Relaxed point defects in Hf3Sc2N4 (P-3m1)

Each is one defect in a periodic cell, named by the atoms that it adds and removes. Nearby atoms may have rearranged, and its site needn't be the most stable one. Unless it was free, the lattice is the bulk crystal's, which may come from another functional.

One N vacancy (Hf27N35Sc18, net moment 0.6 μB), relaxed in r2SCAN:
80
Lattice="-9.6248 0 0 4.8124 -8.3353 0 0 0 13.1308" pbc="T T T"
Hf 0 -5.563 0.003
Hf -8.015 -2.775 0.003
Hf -1.61 -2.775 0.003
N -3.182 -7.424 1.321
N 0 -7.42 1.275
N 3.182 -7.424 1.321
N -4.812 -4.6 1.321
N -1.597 -4.627 1.281
N 1.597 -4.627 1.281
N 0 -1.86 1.281
N -6.407 -1.847 1.275
N -3.218 -1.847 1.275
Hf -4.812 -6.483 2.579
Hf -1.609 -6.475 2.623
Hf 1.609 -6.475 2.623
Hf -6.421 -3.713 2.623
Hf -3.204 -3.713 2.623
Hf -8.03 -0.926 2.623
Hf -4.812 -0.926 2.623
Hf -1.595 -0.926 2.623
Hf 0 -3.705 2.657
N -4.812 -8.325 3.888
N -6.408 -5.562 3.888
N -3.217 -5.562 3.888
N 0 -5.562 3.886
N -8.016 -2.776 3.886
N -4.812 -2.773 3.88
N -1.608 -2.776 3.886
N -6.412 -0.003 3.88
N -3.213 -0.003 3.88
Sc -3.209 -7.409 5.122
Sc 0 -7.41 5.138
Sc 3.209 -7.409 5.122
Sc -4.812 -4.632 5.122
Sc -1.6 -4.628 5.144
Sc 1.6 -4.628 5.144
Sc -6.415 -1.852 5.138
Sc -3.209 -1.852 5.138
Sc 0 -1.857 5.144
Sc -4.812 -6.483 8.039
Sc -1.608 -6.483 7.995
Sc 1.608 -6.483 7.995
Sc -6.415 -3.709 7.995
Sc -3.21 -3.709 7.995
Sc 0 -3.705 8.019
Sc -8.023 -0.923 7.995
Sc -4.812 -0.926 7.998
Sc -1.602 -0.923 7.995
N -3.19 -5.546 9.218
N 3.19 -5.546 9.218
N -4.812 -2.775 9.243
N -6.413 -0.002 9.243
N -3.211 -0.002 9.243
N 0 -0.022 9.218
N 0 -5.552 9.252
N -1.6 -2.781 9.252
N 1.6 -2.781 9.252
Hf -3.201 -7.414 10.513
Hf 0 -7.399 10.511
Hf 3.201 -7.414 10.513
Hf -4.812 -4.622 10.513
Hf -1.632 -4.647 10.52
Hf 1.632 -4.647 10.52
Hf -6.426 -1.858 10.511
Hf -3.199 -1.858 10.511
Hf 0 -1.82 10.52
N -1.572 -6.48 11.845
N 1.572 -6.48 11.845
N -6.436 -3.678 11.845
N -3.189 -3.678 11.845
N 0 -3.705 11.844
N -8.007 -0.956 11.845
N -1.617 -0.956 11.845
N -4.812 -0.926 11.863
Hf -4.812 -8.31 13.123
Hf -1.641 -8.314 13.111
Hf 1.641 -8.314 13.111
Hf -6.395 -5.569 13.123
Hf -3.23 -5.569 13.123
Hf -4.812 -2.821 13.111
